Relaxed point defects in LiAl2AsS2 (I-4m2)

Each is one defect in a periodic cell, named by the atoms that it adds and removes. Nearby atoms may have rearranged, and its site needn't be the most stable one. Unless it was free, the lattice is the bulk crystal's, which may come from another functional.

P in place of one S atom (Al50As25Li25PS49, charge -1), relaxed in r2SCAN+rVV10:
150
Lattice="-9.5738 -9.5738 -8.4077 -9.5738 9.5738 -8.4077 9.5738 -9.5738 -8.4077" pbc="T T T"
Al -11.411 -7.658 -22.581
Al -7.741 -7.657 -22.583
Al -7.667 -11.464 -22.467
As -7.649 -9.541 -21.027
As -11.502 -5.773 -21.026
As -7.649 -5.774 -21.026
Al -9.575 -9.568 -19.586
Al -5.759 -9.577 -19.559
Al -9.575 -5.752 -19.586
Al -13.393 -5.743 -19.559
Al -5.759 -5.743 -19.559
S -1.924 -15.294 -18.297
S -5.735 -11.493 -18.267
S -1.913 -11.482 -18.282
S -9.575 -7.66 -18.282
S -5.738 -7.66 -18.273
S -1.911 -7.659 -18.277
S -13.413 -3.827 -18.268
S -9.575 -3.839 -18.279
S -5.736 -3.826 -18.268
S -1.914 -3.836 -18.282
Li -7.658 -11.486 -16.816
Li -3.82 -11.491 -16.806
Li -11.485 -7.66 -16.819
Li -7.66 -7.66 -16.821
Li -3.825 -7.66 -16.813
Li 0 -7.66 -16.81
Li -11.487 -3.834 -16.816
Li -7.658 -3.833 -16.817
Li -3.82 -3.829 -16.806
P -0.002 -17.231 -15.528
S -3.821 -13.405 -15.351
S -15.323 -1.911 -15.35
S -11.489 -1.91 -15.353
S -7.656 -1.91 -15.354
S 0.001 -13.345 -15.342
S -7.657 -9.57 -15.345
S -3.827 -9.568 -15.344
S 0.003 -9.56 -15.339
S 0.002 -5.756 -15.338
S -11.487 -5.745 -15.344
S -7.657 -5.745 -15.345
S -3.827 -5.746 -15.344
S 0.002 -1.972 -15.34
S -3.823 -1.91 -15.35
Al -5.732 -13.409 -14.078
Al -1.903 -13.425 -14.061
Al 1.905 -13.426 -14.061
Al -9.572 -9.569 -14.064
Al -5.743 -9.571 -14.064
Al -1.914 -9.575 -14.062
Al 1.918 -9.575 -14.06
Al -13.401 -5.744 -14.063
Al -9.572 -5.744 -14.065
Al -5.743 -5.743 -14.064
Al -1.913 -5.74 -14.061
Al 1.917 -5.741 -14.06
Al -13.412 -1.905 -14.077
Al -9.572 -1.909 -14.077
Al -5.734 -1.905 -14.077
Al -1.904 -1.89 -14.061
Al -13.405 1.916 -14.079
Al -9.575 1.918 -14.07
Al -5.744 1.917 -14.077
As -5.738 -11.494 -12.616
As -1.913 -11.491 -12.608
As 1.914 -11.492 -12.608
As -9.573 -7.656 -12.6
As -5.749 -7.657 -12.6
As -1.915 -7.658 -12.601
As 1.917 -7.658 -12.599
As -13.409 -3.82 -12.616
As -9.573 -3.822 -12.617
As -5.737 -3.821 -12.616
As -1.914 -3.823 -12.607
As 1.914 -3.825 -12.606
As -13.409 0.003 -12.61
As -9.576 0.002 -12.61
As -5.743 0.002 -12.609
As -1.927 0.03 -12.617
As -13.409 3.83 -12.61
As -9.575 3.833 -12.61
As -5.742 3.832 -12.61
Al -11.494 -3.822 -11.161
Al -7.653 -3.822 -11.161
Al -11.496 0.002 -11.155
Al -7.656 0.001 -11.155
Al -3.819 -0.001 -11.15
Al -11.496 3.828 -11.154
Al -7.655 3.828 -11.154
Al -3.826 -11.493 -11.147
Al 0 -11.5 -11.147
Al 3.826 -11.492 -11.147
Al -11.48 -7.659 -11.128
Al -7.665 -7.659 -11.128
Al -3.833 -7.66 -11.143
Al 0 -7.66 -11.143
Al 3.835 -7.66 -11.142
Al -3.826 -3.826 -11.146
Al 0 -3.821 -11.147
Al 3.827 -3.826 -11.146
S -7.648 -9.597 -9.889
S -3.834 -9.577 -9.869
S 0 -9.578 -9.871
S 3.835 -9.578 -9.868
S 7.65 -9.597 -9.889
S -7.648 -5.72 -9.89
S -3.835 -5.742 -9.869
S 0 -5.742 -9.87
S 3.835 -5.742 -9.869
S -7.662 -1.908 -9.873
S -3.84 -1.918 -9.86
S -0.001 -1.909 -9.871
S -7.666 1.914 -9.869
S -3.839 1.915 -9.863
S -7.662 5.738 -9.873
Li -5.749 -9.561 -8.396
Li -1.915 -9.571 -8.409
Li 1.919 -9.571 -8.409
Li 5.757 -9.56 -8.395
Li -5.753 -5.76 -8.397
Li 5.76 -5.76 -8.398
Li -9.571 -5.672 -8.429
Li -1.916 -5.748 -8.409
Li 1.92 -5.748 -8.408
Li -9.573 -1.89 -8.408
Li -5.751 -1.916 -8.398
Li -1.914 -1.912 -8.408
Li -5.748 1.914 -8.403
Li -9.573 5.717 -8.408
Li -5.751 5.744 -8.398
Li -9.569 9.497 -8.424
S -5.709 -7.658 -6.94
S -1.904 -7.657 -6.942
S 1.904 -7.657 -6.94
S 5.706 -7.657 -6.939
S -5.751 -3.831 -6.943
S -1.916 -3.83 -6.945
S 1.919 -3.831 -6.945
S -5.743 0.005 -6.935
S -1.913 0.004 -6.936
S -5.743 3.827 -6.935
Al -3.84 -3.835 -5.67
Al 0.001 -3.831 -5.671
Al -3.828 0.003 -5.655
As -3.835 -1.922 -4.208
As 0.001 -1.92 -4.21
As -3.822 1.916 -4.192
Al -1.92 -1.921 -2.752
Al 1.921 -1.921 -2.753

P in place of one S atom (Al50As25Li25PS49, charge +1), relaxed in r2SCAN+rVV10:
150
Lattice="-9.5738 -9.5738 -8.4077 -9.5738 9.5738 -8.4077 9.5738 -9.5738 -8.4077" pbc="T T T"
P -9.575 -8.36 -23.591
Al -7.55 -7.768 -22.388
Al -7.519 -11.327 -22.346
As -11.483 -5.775 -21.028
As -7.666 -5.775 -21.028
As -7.568 -9.543 -20.788
Al -5.748 -13.377 -19.568
Al -9.575 -5.747 -19.555
Al -5.74 -5.741 -19.556
Al -9.574 -9.557 -19.452
Al -5.637 -9.561 -19.408
S -1.944 -15.343 -18.302
S -1.899 -11.5 -18.265
S -1.898 -7.634 -18.265
S -13.389 -3.802 -18.31
S -9.575 -3.81 -18.316
S -5.76 -3.803 -18.311
S -1.939 -3.784 -18.303
S -5.704 -11.519 -18.214
S -9.574 -7.622 -18.223
S -5.699 -7.607 -18.207
Li -0.001 -11.566 -16.788
Li -7.644 -11.498 -16.796
Li -3.787 -11.518 -16.791
Li -11.505 -7.619 -16.797
Li -7.644 -7.619 -16.797
Li -3.785 -7.606 -16.79
Li -0.002 -7.589 -16.793
Li -15.295 -3.767 -16.835
Li -11.479 -3.799 -16.836
Li -7.67 -3.799 -16.836
Li -3.855 -3.767 -16.835
S -0.001 -13.583 -15.385
S -3.822 -13.451 -15.381
S -7.659 -9.56 -15.386
S -3.821 -9.562 -15.402
S -0.001 -9.573 -15.409
S -11.487 -5.703 -15.361
S -7.661 -5.703 -15.361
S -3.825 -5.674 -15.378
S -0.001 -5.585 -15.381
S -15.298 -1.855 -15.327
S -11.483 -1.894 -15.346
S -7.666 -1.894 -15.345
S -3.851 -1.855 -15.327
S -0.001 -1.061 -15.119
Al -1.919 -13.448 -14.098
Al 1.917 -13.448 -14.099
Al -9.575 -9.56 -14.112
Al -5.735 -9.562 -14.126
Al -1.911 -9.563 -14.125
Al 1.909 -9.563 -14.125
Al -13.408 -5.71 -14.102
Al -9.574 -5.723 -14.084
Al -5.741 -5.709 -14.101
Al -1.923 -5.686 -14.102
Al 1.921 -5.686 -14.103
Al -9.574 -1.905 -14.059
Al -9.574 1.922 -14.06
Al -13.37 -1.887 -14.044
Al -5.779 -1.887 -14.043
Al -2.025 1.806 -13.98
Al -13.361 1.914 -14.045
Al -5.787 1.913 -14.044
Al -2.056 -1.753 -13.938
As -5.715 -11.488 -12.681
As -1.902 -11.494 -12.68
As 1.9 -11.494 -12.68
As -5.719 -7.641 -12.673
As -1.903 -7.63 -12.677
As 1.901 -7.63 -12.678
As -9.575 -7.653 -12.64
As -13.407 -3.817 -12.615
As -9.575 -3.825 -12.605
As -5.742 -3.817 -12.614
As -1.891 -3.768 -12.641
As 1.89 -3.768 -12.641
As -13.379 0.011 -12.563
As -9.575 0.007 -12.599
As -5.77 0.011 -12.563
As -13.401 3.842 -12.608
As -9.574 3.845 -12.607
As -5.748 3.842 -12.607
As -2.007 0.031 -12.38
Al -7.627 -11.49 -11.238
Al -3.81 -11.48 -11.206
Al -0.001 -11.479 -11.202
Al 3.807 -11.48 -11.206
Al -7.629 -7.647 -11.224
Al -3.809 -7.646 -11.203
Al -0.001 -7.642 -11.201
Al 3.808 -7.646 -11.204
Al -11.495 -3.825 -11.154
Al -7.655 -3.825 -11.153
Al -3.827 -3.803 -11.16
Al -11.489 3.84 -11.151
Al -7.66 3.84 -11.151
Al -0.001 -3.794 -11.144
Al -11.461 0.006 -11.116
Al -7.688 0.006 -11.116
Al -3.835 3.833 -11.148
Al -3.938 0.013 -10.999
S -7.551 -9.578 -9.968
S 7.548 -9.578 -9.967
S -3.793 -9.564 -9.929
S -0.001 -9.56 -9.927
S 3.791 -9.564 -9.929
S -7.632 -5.77 -9.895
S -3.803 -5.739 -9.915
S -0.001 -5.732 -9.914
S 3.801 -5.739 -9.915
S -7.677 -1.926 -9.857
S -7.678 1.94 -9.857
S -7.637 5.789 -9.895
S -3.871 -1.945 -9.806
S -0.001 -1.923 -9.82
S -3.876 1.967 -9.799
Li -9.575 -9.532 -8.908
Li -9.575 5.774 -8.557
Li -9.575 -5.865 -8.536
Li -5.682 -9.551 -8.436
Li -1.897 -9.566 -8.43
Li 1.895 -9.566 -8.43
Li 5.679 -9.551 -8.435
Li -5.712 -5.789 -8.428
Li -1.904 -5.756 -8.427
Li 1.902 -5.756 -8.426
Li 5.709 -5.789 -8.427
Li -5.788 -1.944 -8.383
Li -1.931 -1.924 -8.389
Li -5.791 1.968 -8.382
S -5.754 -3.877 -6.974
S -1.913 -3.848 -6.962
S 1.913 -3.848 -6.961
S -5.753 0.011 -6.994
S -1.916 0.014 -6.979
S -5.75 3.9 -6.971
S -5.694 -7.687 -6.914
S -1.9 -7.661 -6.942
S 1.9 -7.661 -6.941
S 5.694 -7.687 -6.914
Al -3.837 -3.847 -5.701
Al -0.001 -3.833 -5.685
Al 3.835 -3.847 -5.701
Al -3.84 0.011 -5.718
As -3.862 -1.914 -4.273
As -3.856 1.932 -4.265
As -0.001 -1.902 -4.243
Al -1.949 -1.915 -2.831
Al -1.947 1.927 -2.816

P in place of one S atom (Al50As25Li25PS49, atomic moments summing to 0.5 μB), relaxed in r2SCAN+rVV10:
150
Lattice="-9.5738 -9.5738 -8.4077 -9.5738 9.5738 -8.4077 9.5738 -9.5738 -8.4077" pbc="T T T"
Al -7.649 -11.463 -22.475
Al -7.607 -7.661 -22.457
As -7.638 -9.574 -20.986
As -11.509 -5.744 -20.988
As -7.641 -5.745 -20.988
Al -9.576 -5.752 -19.553
Al -5.729 -9.582 -19.533
Al -5.731 -5.741 -19.535
S -1.951 -15.322 -18.304
S -5.737 -11.503 -18.264
S -1.91 -11.501 -18.273
S -9.575 -7.662 -18.269
S -5.735 -7.661 -18.263
S -1.911 -7.662 -18.271
S -13.41 -3.819 -18.267
S -9.575 -3.828 -18.282
S -5.739 -3.82 -18.267
S -1.911 -3.827 -18.274
Li -3.821 -11.499 -16.81
Li 0.002 -11.541 -16.797
Li -7.656 -7.66 -16.813
Li -3.82 -7.659 -16.809
Li 0.001 -7.663 -16.805
Li -15.323 -3.821 -16.81
Li -11.486 -3.827 -16.814
Li -7.66 -3.827 -16.815
Li -3.822 -3.821 -16.81
Li 0.002 -3.785 -16.798
S -3.828 -13.414 -15.355
S -7.658 -9.576 -15.354
S -3.823 -9.576 -15.357
S 0.002 -9.594 -15.361
S -11.484 -5.741 -15.352
S -7.659 -5.741 -15.353
S -3.825 -5.739 -15.355
S 0.002 -5.726 -15.362
S -15.315 -1.903 -15.351
S -3.829 -1.902 -15.351
P 0.001 -17.261 -15.347
S 0.002 -13.493 -15.347
S -11.486 -1.911 -15.349
S -7.658 -1.91 -15.349
S 0.002 -1.824 -15.349
Al -1.922 -13.429 -14.068
Al 1.925 -13.43 -14.068
Al -5.739 -9.578 -14.081
Al -1.91 -9.581 -14.077
Al 1.914 -9.582 -14.076
Al -13.402 -5.74 -14.078
Al -9.571 -5.741 -14.07
Al -5.741 -5.739 -14.079
Al -1.91 -5.737 -14.077
Al 1.914 -5.738 -14.077
Al -13.402 -1.905 -14.072
Al -9.572 -1.911 -14.071
Al -5.743 -1.904 -14.073
Al -1.921 -1.889 -14.067
Al -13.374 1.914 -14.06
Al -9.574 1.913 -14.06
Al -5.774 1.915 -14.059
Al -1.967 1.913 -14.049
As -5.736 -11.497 -12.623
As -1.91 -11.502 -12.621
As 1.911 -11.502 -12.621
As -9.573 -7.662 -12.615
As -5.731 -7.66 -12.628
As -1.91 -7.659 -12.626
As 1.912 -7.66 -12.625
As -13.41 -3.823 -12.619
As -9.573 -3.825 -12.611
As -5.735 -3.822 -12.62
As -1.911 -3.819 -12.622
As 1.911 -3.819 -12.621
As -13.394 -0.001 -12.596
As -9.576 -0.003 -12.601
As -5.756 -0.001 -12.597
As -1.938 0.001 -12.579
As -13.396 3.828 -12.598
As -9.576 3.828 -12.604
As -5.755 3.83 -12.599
Al -3.825 -11.491 -11.156
Al 0 -11.489 -11.155
Al 3.825 -11.492 -11.156
Al -7.646 -7.664 -11.172
Al -3.822 -7.66 -11.16
Al 0 -7.659 -11.159
Al 3.823 -7.661 -11.159
Al -11.497 -3.827 -11.163
Al -7.649 -3.827 -11.163
Al -3.824 -3.828 -11.155
Al 0 -3.827 -11.155
Al 3.825 -3.829 -11.154
Al -11.484 -0.007 -11.136
Al -7.666 -0.005 -11.137
Al -3.848 -0.007 -11.125
Al -0.002 0.003 -11.146
Al -11.485 3.829 -11.139
Al -7.666 3.828 -11.139
Al -3.846 3.833 -11.127
S -7.619 -9.583 -9.903
S -3.819 -9.573 -9.881
S 0 -9.573 -9.876
S 3.819 -9.575 -9.88
S 7.621 -9.585 -9.903
S -7.621 -5.747 -9.897
S -3.819 -5.746 -9.88
S 0 -5.746 -9.879
S 3.819 -5.747 -9.88
S -7.665 -1.926 -9.866
S -3.839 -1.928 -9.857
S -0.001 -1.918 -9.87
S -7.665 1.912 -9.862
S -3.841 1.914 -9.854
S -7.664 5.746 -9.867
Li -9.572 -5.731 -8.56
Li -5.725 -9.563 -8.404
Li -1.909 -9.573 -8.406
Li 1.912 -9.573 -8.406
Li 5.731 -9.562 -8.405
Li -5.723 -5.762 -8.402
Li -1.908 -5.751 -8.408
Li 1.911 -5.751 -8.409
Li 5.728 -5.762 -8.403
Li -5.751 -1.926 -8.402
Li -1.913 -1.921 -8.406
Li 1.915 -1.921 -8.406
Li -5.752 1.914 -8.399
Li -1.916 1.914 -8.404
S -5.691 -7.66 -6.927
S -1.898 -7.659 -6.937
S 1.898 -7.659 -6.938
S 5.69 -7.659 -6.927
S -5.742 -3.841 -6.946
S -1.914 -3.836 -6.944
S 1.916 -3.836 -6.944
S -5.746 -0.004 -6.948
S -1.912 -0.002 -6.945
S -5.745 3.835 -6.946
Al -3.83 -3.841 -5.667
Al 0 -3.837 -5.667
Al 3.832 -3.84 -5.669
Al -3.83 -0.005 -5.672
Al 0.002 -0.006 -5.665
As -3.837 -1.924 -4.215
As 0.001 -1.925 -4.209
As -3.841 1.913 -4.219
Al -1.923 -1.929 -2.76
Al 1.924 -1.928 -2.759
Al -1.926 1.909 -2.763
Li 0.004 -0.011 -0.16
